Relaxed structures from a DFT study of Li on Rh's site at the coherent twin boundary on (111) in Rh (Fm-3m)

They can include metastable forms and reference structures, such as a clean host or a free molecule. Learned potentials proposed many of the starting structures, and made any amorphous part.

A guest at one site (LiRh191), relaxed in r2SCAN:
192
Lattice="8.0634 -4.6554 0 0 9.3109 0 0 0 35.1183" pbc="T T T"
Rh 4.032 -2.328 -0.002
Rh 6.729 -2.344 -0.002
Li 0 0 -0.002
Rh 2.669 0 -0.002
Rh 5.376 0 -0.002
Rh 1.334 2.311 -0.002
Rh 4.032 2.328 -0.002
Rh 6.729 2.344 -0.002
Rh 0 4.655 -0.002
Rh 2.688 4.655 -0.002
Rh 5.395 4.655 -0.002
Rh 1.334 7 -0.002
Rh 5.387 -3.11 2.18
Rh 1.339 -0.773 2.186
Rh 4.03 -0.779 2.188
Rh 6.723 -0.775 2.188
Rh 0 1.546 2.186
Rh 2.676 1.545 2.18
Rh 5.373 1.555 2.188
Rh 1.34 3.88 2.188
Rh 4.033 3.876 2.188
Rh 6.724 3.882 2.186
Rh 0 6.22 2.18
Rh 2.69 6.21 2.188
Rh 6.722 -3.881 4.384
Rh 2.69 -1.553 4.393
Rh 5.38 -1.553 4.384
Rh 1.342 0.775 4.384
Rh 4.028 0.772 4.384
Rh 6.718 0.781 4.384
Rh 0 3.106 4.393
Rh 2.683 3.103 4.384
Rh 5.373 3.102 4.393
Rh 1.345 5.436 4.384
Rh 4.035 5.428 4.384
Rh 0 7.761 4.384
Rh 4.029 -2.326 6.567
Rh 6.718 -2.328 6.576
Rh 0 0 6.57
Rh 2.688 0.001 6.576
Rh 5.376 0 6.574
Rh 1.345 2.327 6.576
Rh 4.035 2.329 6.567
Rh 6.721 2.327 6.576
Rh 0 4.652 6.567
Rh 2.688 4.655 6.574
Rh 5.375 4.657 6.576
Rh 1.343 6.982 6.576
Rh 5.376 -3.104 8.773
Rh 1.343 -0.776 8.774
Rh 4.031 -0.776 8.774
Rh 6.72 -0.776 8.774
Rh 0 1.551 8.774
Rh 2.688 1.552 8.773
Rh 5.376 1.552 8.774
Rh 1.344 3.879 8.774
Rh 4.032 3.88 8.774
Rh 6.72 3.88 8.774
Rh 0 6.207 8.773
Rh 2.688 6.207 8.774
Rh 4.031 -2.328 10.975
Rh 6.72 -2.327 10.976
Rh 0 0 10.975
Rh 2.688 0 10.976
Rh 5.376 0 10.973
Rh 1.344 2.328 10.976
Rh 4.032 2.328 10.975
Rh 6.719 2.328 10.976
Rh 0 4.655 10.975
Rh 2.688 4.655 10.973
Rh 5.375 4.655 10.976
Rh 1.344 6.983 10.976
Rh 6.719 -3.879 13.164
Rh 2.688 -1.552 13.163
Rh 5.376 -1.552 13.163
Rh 1.344 0.776 13.164
Rh 4.032 0.776 13.163
Rh 6.719 0.776 13.163
Rh 0 3.104 13.163
Rh 2.688 3.104 13.163
Rh 5.376 3.104 13.163
Rh 1.344 5.431 13.163
Rh 4.032 5.431 13.163
Rh 0 7.759 13.164
Rh 5.376 -3.104 15.361
Rh 1.344 -0.776 15.361
Rh 4.032 -0.776 15.361
Rh 6.72 -0.776 15.361
Rh 0 1.552 15.361
Rh 2.688 1.552 15.361
Rh 5.375 1.552 15.361
Rh 1.344 3.88 15.361
Rh 4.032 3.879 15.361
Rh 6.719 3.879 15.361
Rh 0 6.207 15.361
Rh 2.688 6.207 15.361
Rh 4.032 -2.328 17.557
Rh 6.72 -2.328 17.557
Rh 0 0 17.557
Rh 2.688 0 17.557
Rh 5.376 0 17.557
Rh 1.344 2.328 17.557
Rh 4.032 2.328 17.557
Rh 6.72 2.328 17.557
Rh 0 4.655 17.557
Rh 2.688 4.655 17.557
Rh 5.376 4.655 17.557
Rh 1.344 6.983 17.557
Rh 6.719 -3.879 19.753
Rh 2.688 -1.552 19.753
Rh 5.375 -1.552 19.753
Rh 1.344 0.776 19.753
Rh 4.032 0.776 19.753
Rh 6.72 0.776 19.753
Rh 0 3.103 19.753
Rh 2.688 3.103 19.753
Rh 5.376 3.104 19.753
Rh 1.344 5.431 19.753
Rh 4.032 5.432 19.753
Rh 0 7.759 19.753
Rh 5.376 -3.104 21.95
Rh 1.344 -0.776 21.95
Rh 4.032 -0.776 21.95
Rh 6.719 -0.776 21.95
Rh 0 1.552 21.95
Rh 2.688 1.552 21.95
Rh 5.376 1.552 21.95
Rh 1.344 3.88 21.95
Rh 4.032 3.88 21.95
Rh 6.719 3.879 21.95
Rh 0 6.207 21.95
Rh 2.688 6.207 21.95
Rh 4.032 -2.328 24.139
Rh 6.719 -2.328 24.138
Rh 0 0 24.139
Rh 2.688 0 24.138
Rh 5.376 0 24.14
Rh 1.344 2.328 24.138
Rh 4.031 2.328 24.139
Rh 6.72 2.327 24.138
Rh 0 4.656 24.139
Rh 2.688 4.655 24.14
Rh 5.375 4.656 24.138
Rh 1.344 6.983 24.138
Rh 6.72 -3.88 26.34
Rh 2.688 -1.552 26.341
Rh 5.376 -1.552 26.339
Rh 1.343 0.776 26.34
Rh 4.031 0.776 26.339
Rh 6.72 0.776 26.339
Rh 0 3.103 26.341
Rh 2.688 3.103 26.339
Rh 5.376 3.104 26.341
Rh 1.344 5.432 26.339
Rh 4.032 5.431 26.339
Rh 0 7.76 26.34
Rh 4.035 -2.329 28.547
Rh 6.721 -2.327 28.537
Rh 0 0 28.544
Rh 2.688 -0.001 28.537
Rh 5.376 0 28.539
Rh 1.343 2.329 28.537
Rh 4.029 2.326 28.547
Rh 6.718 2.328 28.537
Rh 0 4.659 28.547
Rh 2.688 4.655 28.539
Rh 5.375 4.654 28.537
Rh 1.345 6.984 28.537
Rh 5.373 -3.102 30.721
Rh 1.342 -0.775 30.729
Rh 4.028 -0.772 30.73
Rh 6.718 -0.781 30.73
Rh 0 1.55 30.729
Rh 2.69 1.553 30.721
Rh 5.38 1.553 30.73
Rh 1.345 3.875 30.73
Rh 4.035 3.883 30.73
Rh 6.722 3.881 30.729
Rh 0 6.204 30.721
Rh 2.683 6.208 30.73
Rh 6.724 -3.882 32.927
Rh 5.373 -1.555 32.925
Rh 2.676 -1.545 32.934
Rh 1.339 0.773 32.927
Rh 4.03 0.779 32.925
Rh 6.723 0.775 32.925
Rh 0 3.09 32.934
Rh 2.69 3.101 32.925
Rh 5.387 3.11 32.934
Rh 1.34 5.431 32.925
Rh 4.033 5.435 32.925
Rh 0 7.765 32.927
